Relaxed crystal structures

Ca2LaSnN (P4/mmm), relaxed in HSE06:
{"group": "P4/mmm", "cell": {"a": 4.917, "c": 5.064}, "sites": [["Ca", "2e", 0, 0.5, 0.5], ["La", "1a", 0, 0, 0], ["Sn", "1c", 0.5, 0.5, 0], ["N", "1b", 0, 0, 0.5]]}

Ca2GaSnN (P21/m), relaxed in HSE06:
{"group": "P2_1/m", "cell": {"a": 6.868, "b": 4.101, "c": 8.451, "beta": 108.73}, "sites": [["Ca", "2e", 0.1851, 0.25, 0.467], ["Ca", "2e", 0.1876, 0.25, 0.8634], ["Ga", "2e", 0.5479, 0.25, 0.2639], ["Sn", "2e", 0.6909, 0.25, 0.8025], ["N", "2e", 0.8355, 0.25, 0.3349]]}

Ca2GaSnN (P4/mmm), relaxed in HSE06:
{"group": "P4/mmm", "cell": {"a": 5.085, "c": 3.999}, "sites": [["Ca", "2e", 0, 0.5, 0.5], ["Ga", "1a", 0, 0, 0], ["Sn", "1c", 0.5, 0.5, 0], ["N", "1b", 0, 0, 0.5]]}

Ca2ZnAsN (P21/m), relaxed in HSE06:
{"group": "P2_1/m", "cell": {"a": 6.73, "b": 3.847, "c": 7.996, "beta": 107.39}, "sites": [["Ca", "2e", 0.1735, 0.25, 0.3717], ["Ca", "2e", 0.1882, 0.25, 0.9653], ["Zn", "2e", 0.5351, 0.25, 0.7493], ["As", "2e", 0.6934, 0.25, 0.3038], ["N", "2e", 0.8328, 0.25, 0.8285]]}

Ca2ZnAsN (P4/mmm), relaxed in HSE06:
{"group": "P4/mmm", "cell": {"a": 4.861, "c": 3.933}, "sites": [["Ca", "2e", 0, 0.5, 0.5], ["Zn", "1a", 0, 0, 0], ["As", "1c", 0.5, 0.5, 0], ["N", "1b", 0, 0, 0.5]]}

Ca2ZnAsN (Imma), relaxed in HSE06:
{"group": "Imma", "cell": {"a": 6.879, "b": 7.943, "c": 6.759}, "sites": [["N", "4a", 0, 0, 0], ["Zn", "4e", 0, 0.25, 0.065], ["As", "4e", 0, 0.25, 0.4668], ["Ca", "8g", 0.25, 0.978, 0.25]]}

Ca3BiN (Pm-3m), relaxed in HSE06:
{"group": "Pm-3m", "cell": {"a": 4.887}, "sites": [["Ca", "3c", 0, 0.5, 0.5], ["Bi", "1a", 0, 0, 0], ["N", "1b", 0.5, 0.5, 0.5]]}

Ca2ZnAsN (Fmmm), relaxed in HSE06:
{"group": "Fmmm", "cell": {"a": 9.615, "b": 9.6, "c": 7.974}, "sites": [["N", "8c", 0, 0.25, 0.25], ["Zn", "8h", 0, 0.1979, 0], ["As", "8g", 0.2211, 0, 0], ["Ca", "8i", 0, 0, 0.2853], ["Ca", "8f", 0.25, 0.25, 0.25]]}
